Relaxed structures from a DFT study of interstitial O in a stack of monoclinic HfO2(001) between TiN(111) electrodes

They can include metastable forms and reference structures, such as a clean host or a free molecule. Learned potentials proposed many of the starting structures, and made any amorphous part.

A periodic cell (Hf72N60O145Ti80, net moment 0.3 μB), relaxed in r2SCAN:
357
Lattice="15.3412 0 0 0 10.3626 0 -0.6477 1.15 25.4566" pbc="T T T"
Ti 14.174 2.797 0.037
Ti 6.414 5.377 -0.002
Ti 14.126 7.937 0.002
Ti 4.856 7.955 0.03
Ti 9.265 0.011 0.133
Ti 0.359 0.198 0.055
Ti 6.419 0.165 0.084
Ti 1.785 2.725 0.127
Ti 4.881 2.707 0.071
Ti 7.923 2.78 0.096
Ti 0.271 5.393 0.11
Ti 9.406 5.353 0.127
Ti 1.769 7.922 0.114
Ti 7.889 7.954 0.062
N 11.751 1.263 0.518
N 14.196 1.054 1.13
N 12.591 3.688 1.109
N 1.849 6.178 1.132
N 4.852 6.192 1.136
N 11.032 6.207 1.096
N 12.562 8.823 1.099
N 1.875 1.002 1.157
N 4.849 1.006 1.166
N 0.3 3.618 1.179
N 3.356 3.602 1.157
N 6.387 3.641 1.151
N 9.465 3.627 1.176
N 7.91 6.214 1.183
N 14.075 6.223 1.163
N 9.472 8.728 1.199
N 0.278 8.796 1.158
N 3.336 8.77 1.169
N 6.384 8.764 1.178
N 10.684 0.941 1.341
N 7.887 1.037 1.25
Ti 12.518 1.861 2.264
Ti 1.828 4.483 2.347
Ti 4.862 4.472 2.317
Ti 11.044 4.483 2.32
Ti 14.066 4.484 2.328
Ti 3.336 7.027 2.326
Ti 12.559 7.031 2.279
Ti 11.091 9.517 2.33
Ti 1.831 9.652 2.348
Ti 14.091 9.676 2.297
Ti 3.35 1.846 2.355
Ti 0.31 1.879 2.401
Ti 6.394 1.896 2.393
Ti 9.35 2.029 2.392
Ti 7.896 4.498 2.379
Ti 6.405 7.042 2.386
Ti 0.28 7.071 2.391
Ti 9.461 7.081 2.353
Ti 7.878 9.606 2.365
Ti 4.861 9.652 2.359
N 12.519 0.161 3.544
N 1.812 2.733 3.617
N 4.855 2.744 3.603
N 14.053 2.743 3.552
N 10.997 2.76 3.589
N 0.273 5.328 3.597
N 3.331 5.33 3.596
N 6.38 5.341 3.607
N 9.47 5.338 3.611
N 12.538 5.352 3.568
N 1.806 7.908 3.607
N 4.864 7.914 3.597
N 7.939 7.923 3.625
N 11.003 7.931 3.596
N 14.063 7.936 3.568
N 0.272 10.503 3.59
N 3.328 10.504 3.604
N 6.393 10.517 3.614
O 9.449 10.512 3.622
N 7.904 2.772 3.653
Ti 4.84 0.993 4.844
Ti 14.075 1.026 4.801
Ti 0.276 3.624 4.82
Ti 3.317 3.585 4.827
Ti 6.403 3.613 4.829
Ti 12.527 3.614 4.815
Ti 4.839 6.176 4.835
Ti 7.922 6.219 4.846
Ti 11.005 6.229 4.84
Ti 14.081 6.214 4.814
Ti 0.268 8.798 4.811
Ti 3.314 8.761 4.835
Ti 6.4 8.783 4.845
Ti 12.541 8.79 4.826
Ti 1.786 0.991 4.858
Ti 7.859 1.057 4.894
Ti 11.058 1.079 4.877
Ti 9.46 3.623 4.884
Ti 1.785 6.175 4.855
Ti 9.442 8.749 4.919
N 0.261 1.846 6.028
N 3.323 1.85 6.043
N 6.379 1.868 6.04
N 9.485 1.881 6.018
N 12.502 1.932 6.038
N 1.803 4.43 6.043
N 4.839 4.491 6.018
N 11.008 4.493 6.041
N 14.078 4.466 6.005
N 0.26 7.028 6.028
N 3.328 7.033 6.04
N 6.39 7.04 6.03
N 9.488 7.064 6.039
N 12.499 7.107 6.045
N 1.802 9.608 6.042
N 14.08 9.648 6.006
N 4.838 9.666 6.016
N 11.001 9.671 6.024
N 7.907 4.469 6.07
N 7.915 9.649 6.062
Ti 14.062 2.699 7.077
Ti 4.896 2.769 7.079
Ti 6.392 5.295 7.146
Ti 9.451 5.38 7.13
Ti 12.611 5.359 7.072
Ti 4.894 7.949 7.081
Ti 14.077 7.891 7.093
Ti 6.393 10.462 7.143
Ti 12.603 10.54 7.074
Ti 9.458 10.56 7.128
Ti 1.785 2.702 7.154
Ti 7.923 2.697 7.213
Ti 0.256 5.253 7.161
Ti 3.332 5.303 7.196
Ti 1.78 7.876 7.155
Ti 7.917 7.876 7.212
Ti 0.251 10.432 7.157
Ti 3.338 10.479 7.196
Ti 10.993 2.83 7.277
Ti 11.009 8.02 7.276
O 13.959 1.064 8.427
O 3.346 3.431 8.401
O 13.95 6.237 8.434
O 3.347 8.613 8.399
O 6.26 3.535 8.472
O 6.264 8.713 8.472
O 7.922 0.882 8.558
O 0.426 3.524 8.557
O 7.915 6.068 8.558
O 0.424 8.714 8.558
O 11.199 2.873 9.302
O 11.2 8.049 9.302
Hf 4.223 1.769 9.648
Hf 4.222 6.95 9.649
Hf 9.512 1.879 9.693
Hf 9.511 7.057 9.693
Hf 2.151 4.519 9.812
Hf 2.151 9.699 9.812
Hf 14.997 2.07 9.868
Hf 12.231 4.479 9.876
Hf 14.997 7.251 9.867
Hf 12.228 9.655 9.878
Hf 7.279 4.517 9.951
Hf 7.28 9.698 9.953
O 5.588 0.488 10.324
O 5.588 5.671 10.325
O 10.625 5.546 10.413
O 10.622 10.723 10.409
O 0.556 5.58 10.46
O 0.556 10.762 10.46
O 13.767 3.405 10.831
O 13.767 8.585 10.835
O 3.529 3.314 10.981
O 8.732 3.338 10.955
O 3.528 8.495 10.981
O 8.732 8.518 10.954
O 3.148 0.713 11.187
O 8.276 0.77 11.244
O 13.482 0.835 11.193
O 3.148 5.894 11.19
O 8.277 5.951 11.246
O 13.482 6.015 11.198
O 0.977 3.202 11.393
O 0.977 8.385 11.396
O 6.298 3.545 11.602
O 6.299 8.727 11.605
O 11.477 3.666 11.87
O 11.476 8.846 11.871
Hf 4.716 4.777 12.137
Hf 14.903 4.775 12.132
Hf 4.715 9.957 12.137
Hf 14.902 9.957 12.131
Hf 9.83 4.808 12.226
Hf 9.829 9.99 12.226
Hf 2.419 2.206 12.547
Hf 7.556 2.23 12.579
Hf 12.667 2.221 12.563
Hf 2.418 7.387 12.55
Hf 7.556 7.411 12.582
Hf 12.667 7.402 12.566
O 5.943 1.003 12.949
O 11.015 1.092 12.948
O 0.868 0.895 12.995
O 0.868 6.075 12.999
O 5.946 6.182 12.952
O 11.018 6.27 12.954
O 4.012 3.315 13.527
O 14.253 3.275 13.493
O 4.011 8.496 13.527
O 14.254 8.457 13.499
O 9.127 3.309 13.578
O 9.128 8.49 13.581
O 13.8 0.624 13.803
O 3.566 0.676 13.781
O 8.671 0.67 13.828
O 13.802 5.806 13.808
O 3.569 5.859 13.787
O 8.673 5.854 13.833
O 1.597 3.03 14.277
O 1.597 8.209 14.28
O 6.735 3.002 14.355
O 6.736 8.181 14.36
O 11.957 2.862 14.504
O 11.957 8.041 14.505
Hf -0.006 1.747 14.757
Hf 5.114 1.771 14.765
Hf 10.238 1.769 14.807
Hf -0.008 6.931 14.762
Hf 10.24 6.949 14.812
Hf 5.115 6.954 14.772
Hf 2.881 4.375 15.175
Hf 8.003 4.372 15.212
Hf 13.124 4.356 15.214
Hf 13.125 9.537 15.213
Hf 2.881 9.556 15.177
Hf 8.006 9.553 15.214
O 11.412 5.443 15.515
O 11.412 10.621 15.505
O 1.262 5.583 15.579
O 6.357 5.563 15.576
O 6.357 10.739 15.569
O 1.255 10.751 15.573
O 14.694 3.247 16.141
O 4.443 3.259 16.139
O 4.442 8.439 16.141
O 9.571 3.259 16.183
O 9.575 8.437 16.191
O 14.697 8.429 16.155
O 3.994 5.901 16.423
O 9.098 5.91 16.436
O 14.224 5.912 16.424
O 3.991 11.084 16.403
O 9.098 11.09 16.419
O 14.223 11.09 16.414
O 2.09 3.619 16.985
O 7.19 3.602 17.006
O 2.094 8.798 16.999
O 7.201 8.784 17.02
O 12.404 3.73 17.135
O 12.402 8.909 17.131
Hf 0.451 4.814 17.398
Hf 5.552 4.794 17.401
Hf 10.67 4.798 17.41
Hf 0.443 9.985 17.4
Hf 5.547 9.971 17.392
Hf 10.665 9.972 17.401
Hf 3.318 2.209 17.802
Hf 8.439 2.207 17.822
Hf 13.577 2.207 17.822
Hf 3.314 7.384 17.819
Hf 8.446 7.388 17.84
Hf 13.569 7.393 17.84
O 11.828 1.149 18.066
O 11.825 6.338 18.083
O 1.665 1.046 18.16
O 6.805 0.987 18.219
O 1.675 6.212 18.193
O 6.807 6.173 18.23
O -0.209 3.335 18.764
O 4.88 3.315 18.764
O 9.995 3.309 18.783
O -0.206 8.513 18.799
O 4.88 8.493 18.764
O 9.996 8.502 18.802
O 9.531 5.835 19.04
O 14.666 5.861 19.044
O 4.429 11.037 19.019
O 9.512 11.01 19.009
O 14.657 11.027 19.033
O 4.436 5.857 19.064
O 2.531 2.945 19.632
O 7.615 2.972 19.617
O 2.527 8.112 19.655
O 7.628 8.139 19.657
O 12.87 2.797 19.754
O 12.846 7.999 19.759
Hf 11.133 1.719 19.982
Hf 0.874 1.773 20.031
Hf 5.995 1.76 20.018
Hf 6.016 6.925 20.044
Hf 11.116 6.926 20.011
Hf 0.866 6.961 20.069
Hf 8.893 4.346 20.443
Hf 3.708 4.38 20.431
Hf 14.005 4.376 20.419
Hf 3.718 9.564 20.404
Hf 8.852 9.585 20.443
Hf 14.004 9.548 20.456
O 12.284 5.437 20.626
O 12.257 10.554 20.624
O 2.088 5.557 20.819
O 2.097 10.729 20.77
O 7.276 5.578 20.958
O 7.224 10.759 20.959
O 10.526 3.271 21.328
O 0.208 3.231 21.395
O 5.279 3.23 21.378
O 5.296 8.415 21.363
O 10.411 8.433 21.397
O 0.195 8.395 21.474
O 4.848 11.06 21.629
O 9.933 11.065 21.565
O 4.899 5.837 21.714
O -0.286 5.852 21.708
O 9.941 5.871 21.655
O -0.276 11.04 21.66
O 8.08 3.456 22.191
O 2.918 3.664 22.243
O 13.256 3.837 22.327
O 7.965 8.709 22.293
O 2.979 8.88 22.263
O 13.244 9.022 22.399
Hf 6.41 4.6 22.628
Hf 11.431 9.89 22.649
Hf 1.256 4.749 22.734
Hf 11.521 4.783 22.655
Hf 1.307 9.948 22.73
Hf 6.282 9.853 22.65
Hf 14.134 2.101 22.824
Hf 4.018 2.147 22.945
Hf 4.082 7.323 22.929
Hf 14.106 7.277 22.914
Hf 9.343 7.435 22.932
O 12.243 1.381 23.042
Hf 9.633 2.3 22.957
O 12.217 6.597 23.162
O 2.25 1.258 23.324
O 2.459 6.276 23.325
O 5.663 3.121 24.079
O 7.343 5.648 24.147
O 5.7 8.304 24.083
O -0.013 3.117 24.154
O 4.508 10.8 24.235
O 7.232 10.802 24.192
O 10.169 10.951 24.253
O 8.751 2.955 24.605
Ti 12.222 1.175 25.046
Ti 10.352 4.068 25.347
Ti 2.659 6.41 25.342
Ti 11.954 6.519 25.251
Ti 2.695 1.194 25.362
Ti 10.359 9.12 25.393

A periodic cell (Hf72N60O145Ti80, net moment 0.4 μB), relaxed in r2SCAN:
357
Lattice="15.3412 0 0 0 10.3626 0 -0.6477 1.15 25.4566" pbc="T T T"
Ti 4.842 2.708 0.043
Ti 4.817 7.971 -0.001
Ti 9.372 0.093 0.125
Ti 0.25 0.225 0.071
Ti 6.425 0.165 0.073
Ti 1.709 2.728 0.094
Ti 7.933 2.792 0.083
Ti 9.393 5.346 0.107
Ti 0.21 5.412 0.09
Ti 1.709 7.945 0.11
Ti 7.871 7.962 0.062
N 1.816 1.01 1.128
N 4.816 1.016 1.134
N 11.006 1.026 1.118
N 14.043 1.058 1.129
N 0.224 3.625 1.143
N 3.307 3.608 1.123
N 6.365 3.637 1.119
N 12.519 3.656 1.118
N 1.804 6.191 1.106
N 4.82 6.2 1.111
N 10.995 6.207 1.098
N 14.001 6.246 1.131
N 0.196 8.813 1.135
N 3.289 8.785 1.145
N 12.501 8.834 1.1
N 7.905 1.041 1.216
N 9.464 3.604 1.158
N 7.897 6.207 1.163
N 6.373 8.782 1.162
N 9.444 8.755 1.176
Ti 3.296 1.854 2.321
Ti 12.525 1.888 2.286
Ti 1.786 4.492 2.314
Ti 4.828 4.472 2.284
Ti 10.997 4.489 2.307
Ti 14.021 4.488 2.306
Ti 3.298 7.036 2.304
Ti 6.384 7.054 2.339
Ti 9.432 7.082 2.337
Ti 12.502 7.062 2.273
Ti 1.775 9.663 2.32
Ti 4.826 9.662 2.311
Ti 10.991 9.677 2.326
Ti 14.023 9.666 2.299
Ti 0.24 1.89 2.377
Ti 6.377 1.898 2.35
Ti 9.436 1.906 2.36
Ti 7.883 4.476 2.373
Ti 0.217 7.083 2.356
Ti 7.905 9.651 2.403
N 9.448 0.163 3.617
N 12.498 0.178 3.56
N 1.764 2.74 3.583
N 4.827 2.748 3.566
N 7.911 2.763 3.603
N 10.986 2.762 3.581
N 14.03 2.763 3.561
N 0.227 5.336 3.57
N 3.292 5.333 3.562
N 6.353 5.334 3.566
N 9.454 5.345 3.588
N 12.503 5.363 3.557
N 1.758 7.917 3.58
N 4.824 7.921 3.558
N 7.9 7.935 3.613
N 10.975 7.944 3.58
N 14.021 7.945 3.557
N 0.224 10.513 3.573
N 3.289 10.515 3.571
N 6.367 10.521 3.597
Ti 1.741 0.997 4.832
Ti 4.835 1.001 4.807
Ti 14.037 1.037 4.802
Ti 7.899 1.123 4.788
Ti 0.237 3.632 4.801
Ti 3.271 3.591 4.787
Ti 6.367 3.609 4.82
Ti 12.498 3.613 4.818
Ti 1.746 6.178 4.827
Ti 4.828 6.179 4.803
Ti 7.883 6.215 4.797
Ti 10.972 6.231 4.848
Ti 14.051 6.222 4.797
Ti 0.228 8.811 4.791
Ti 3.275 8.779 4.808
Ti 6.269 8.758 4.773
Ti 9.499 8.768 4.814
Ti 12.496 8.792 4.829
Ti 10.959 1.052 4.857
Ti 9.443 3.647 4.856
N 0.232 1.852 6.014
N 3.299 1.864 6.01
N 6.372 1.864 5.992
N 9.44 1.88 6.034
N 12.47 1.936 6.038
N 1.776 4.438 6.013
N 4.807 4.496 5.981
N 7.879 4.468 6.031
N 10.986 4.494 6.036
N 14.049 4.476 5.996
N 0.227 7.037 6.015
N 3.294 7.036 6.003
N 6.353 7.062 5.987
N 9.459 7.075 6.01
N 12.474 7.111 6.045
N 1.763 9.615 6.019
N 4.791 9.673 5.971
O 7.837 9.665 6.02
N 10.99 9.67 6.017
N 14.053 9.653 5.996
Ti 4.846 7.963 7.043
Ti 1.756 2.718 7.13
Ti 14.059 2.712 7.088
Ti 4.885 2.779 7.051
Ti 0.237 5.248 7.149
Ti 6.376 5.318 7.109
Ti 9.415 5.373 7.104
Ti 12.585 5.374 7.069
Ti 1.749 7.886 7.127
Ti 14.043 7.893 7.09
Ti 3.317 10.488 7.149
Ti 12.588 10.551 7.069
Ti 7.887 2.698 7.174
Ti 3.31 5.307 7.159
Ti 7.894 7.8 7.189
Ti 0.227 10.435 7.153
Ti 6.264 10.52 7.159
Ti 9.484 10.464 7.218
Ti 10.966 2.818 7.253
Ti 10.926 8.069 7.303
O 13.944 1.068 8.428
O 3.336 3.418 8.369
O 6.254 3.543 8.441
O 13.955 6.242 8.424
O 3.32 8.603 8.368
O 6.253 8.717 8.418
N 9.058 8.839 8.427
O 7.876 0.951 8.493
O 0.414 3.53 8.548
O 7.928 6.097 8.537
O 0.421 8.71 8.548
O 11.208 2.869 9.278
O 11.373 7.935 9.338
Hf 4.296 1.752 9.626
Hf 4.248 6.938 9.621
Hf 9.537 1.848 9.667
Hf 9.565 7.088 9.677
Hf 2.18 4.497 9.804
Hf 7.419 9.646 9.845
Hf 2.19 9.697 9.805
Hf 15.018 2.055 9.862
Hf 7.308 4.519 9.919
Hf 12.251 4.461 9.877
Hf 15.017 7.237 9.86
Hf 12.26 9.617 9.882
O 5.67 0.467 10.246
O 5.614 5.666 10.293
O 0.593 5.574 10.448
O 10.681 5.558 10.421
O 10.677 10.722 10.412
O 0.599 10.759 10.453
O 13.798 3.401 10.825
O 13.817 8.581 10.844
O 8.758 3.325 10.918
O 3.565 8.479 10.945
O 3.57 3.299 10.953
O 8.784 8.478 11.05
O 3.216 0.697 11.16
O 8.318 0.743 11.202
O 13.534 0.831 11.198
O 3.182 5.881 11.17
O 8.312 5.939 11.216
O 13.531 6.01 11.2
O 1.018 3.193 11.374
O 1.022 8.382 11.382
O 6.353 8.697 11.524
O 6.333 3.541 11.568
O 11.5 3.641 11.845
O 11.523 8.847 11.881
Hf 4.756 4.771 12.115
Hf 14.946 4.769 12.127
Hf 4.803 9.928 12.076
Hf 14.945 9.95 12.131
Hf 9.863 4.807 12.203
Hf 9.863 9.979 12.226
Hf 2.47 2.188 12.53
Hf 7.594 2.22 12.54
Hf 2.458 7.382 12.532
Hf 12.704 2.215 12.557
Hf 7.604 7.408 12.57
Hf 12.706 7.393 12.566
O 5.983 0.993 12.912
O 5.979 6.178 12.926
O 0.915 0.889 12.988
O 11.062 1.08 12.953
O 0.907 6.073 12.99
O 11.061 6.253 12.96
O 4.049 3.313 13.502
O 14.291 3.27 13.486
O 4.054 8.496 13.49
O 14.293 8.452 13.499
O 9.16 3.302 13.551
O 9.175 8.489 13.612
O 3.607 0.677 13.765
O 8.703 0.669 13.805
O 13.844 5.801 13.809
O 3.604 5.857 13.772
O 8.709 5.852 13.814
O 13.845 10.983 13.806
O 1.638 3.027 14.256
O 6.768 2.999 14.317
O 1.64 8.206 14.267
O 6.762 8.196 14.325
O 11.987 2.873 14.489
O 11.995 8.04 14.504
Hf 5.151 1.767 14.741
Hf 5.151 6.955 14.746
Hf 0.037 1.747 14.751
Hf 10.274 1.768 14.791
Hf 0.032 6.931 14.758
Hf 10.276 6.947 14.809
Hf 2.916 4.373 15.158
Hf 8.034 4.365 15.186
Hf 13.162 4.352 15.211
Hf 8.043 9.549 15.204
Hf 13.164 9.533 15.213
Hf 2.92 9.56 15.153
O 11.461 5.452 15.526
O 11.458 10.633 15.513
O 1.297 5.578 15.573
O 6.392 5.563 15.554
O 6.392 10.739 15.551
O 1.294 10.751 15.569
O 14.731 3.246 16.137
O 4.474 3.255 16.115
O 4.474 8.438 16.116
O 9.603 3.259 16.165
O 9.613 8.434 16.2
O 14.735 8.427 16.154
O 4.028 5.901 16.408
O 9.133 5.906 16.422
O 14.261 5.913 16.428
O 4.026 11.082 16.393
O 9.134 11.087 16.402
O 14.265 11.089 16.422
O 2.125 3.618 16.974
O 7.216 3.592 16.975
O 2.131 8.8 16.987
O 7.228 8.774 16.998
O 12.431 3.71 17.125
O 12.433 8.896 17.128
Hf 0.485 4.811 17.397
Hf 5.584 4.791 17.38
Hf 10.706 4.799 17.402
Hf 0.483 9.984 17.4
Hf 5.578 9.968 17.375
Hf 10.7 9.97 17.394
Hf 3.346 2.205 17.79
Hf 8.468 2.206 17.801
Hf 13.614 2.206 17.827
Hf 3.343 7.383 17.805
Hf 8.481 7.385 17.83
Hf 13.607 7.392 17.846
O 11.883 1.121 18.094
O 11.876 6.32 18.108
O 1.693 1.047 18.162
O 6.837 0.98 18.202
O 1.7 6.218 18.185
O 6.839 6.168 18.213
O 4.907 3.314 18.744
O 4.907 8.493 18.749
O -0.176 3.332 18.767
O 10.025 3.305 18.767
O -0.175 8.513 18.799
O 10.033 8.5 18.804
O 9.568 5.838 19.026
O 4.466 5.857 19.049
O 4.461 11.036 19.016
O 9.549 11.008 18.991
O 14.695 5.856 19.051
O 14.692 11.024 19.052
O 2.558 2.944 19.624
O 7.639 2.973 19.586
O 2.555 8.115 19.648
O 7.657 8.14 19.638
O 12.891 2.817 19.752
O 12.874 8.022 19.78
Hf 11.162 1.724 19.982
Hf 0.899 1.783 20.046
Hf 6.03 1.754 20.002
Hf 6.045 6.925 20.024
Hf 11.152 6.925 20.021
Hf 0.888 6.968 20.066
Hf 8.917 4.349 20.421
Hf 3.739 4.379 20.412
Hf 14.035 4.374 20.438
Hf 3.745 9.564 20.399
Hf 8.902 9.577 20.427
Hf 14.039 9.561 20.475
O 12.328 5.456 20.669
O 12.331 10.616 20.706
O 2.113 5.556 20.801
O 2.123 10.731 20.77
O 7.296 5.576 20.934
O 7.263 10.752 20.939
O 10.555 3.292 21.312
O 0.218 3.23 21.411
O 5.3 3.218 21.355
O 5.327 8.41 21.354
O 10.479 8.461 21.397
O 0.2 8.4 21.477
O 9.954 11.067 21.538
O 9.956 5.876 21.639
O 4.892 11.047 21.635
O 4.923 5.83 21.704
O -0.261 5.864 21.703
O -0.256 11.047 21.684
O 8.102 3.456 22.146
O 2.947 3.666 22.224
O 8.02 8.696 22.271
O 3.002 8.881 22.256
O 13.274 3.843 22.367
O 13.282 9.073 22.506
Hf 6.441 4.579 22.597
Hf 6.349 9.837 22.623
Hf 1.282 4.753 22.701
Hf 11.53 4.774 22.672
Hf 1.322 9.944 22.729
Hf 11.456 9.938 22.694
Hf 14.033 2.033 22.849
Hf 4.029 2.134 22.927
Hf 9.68 2.298 22.937
Hf 4.107 7.32 22.914
Hf 14.062 7.255 22.905
Hf 9.434 7.451 22.933
O 12.088 1.491 23.096
O 12.136 6.637 23.152
O 2.245 1.269 23.31
O 2.471 6.285 23.302
O 5.642 3.13 24.057
O 7.313 5.622 24.15
O 5.703 8.319 24.075
O -0.151 3.063 24.188
O 7.222 10.789 24.22
O 10.097 10.935 24.227
O 4.476 10.822 24.255
O 8.697 2.968 24.527
Ti 2.654 1.208 25.34
Ti 11.902 1.308 25.25
Ti 2.619 6.424 25.314
Ti 11.898 6.505 25.263
Ti 10.359 3.903 25.417
Ti 13.428 3.932 25.447
Ti 10.32 9.114 25.402
Ti 13.404 9.137 25.399
Ti 5.748 6.53 25.452
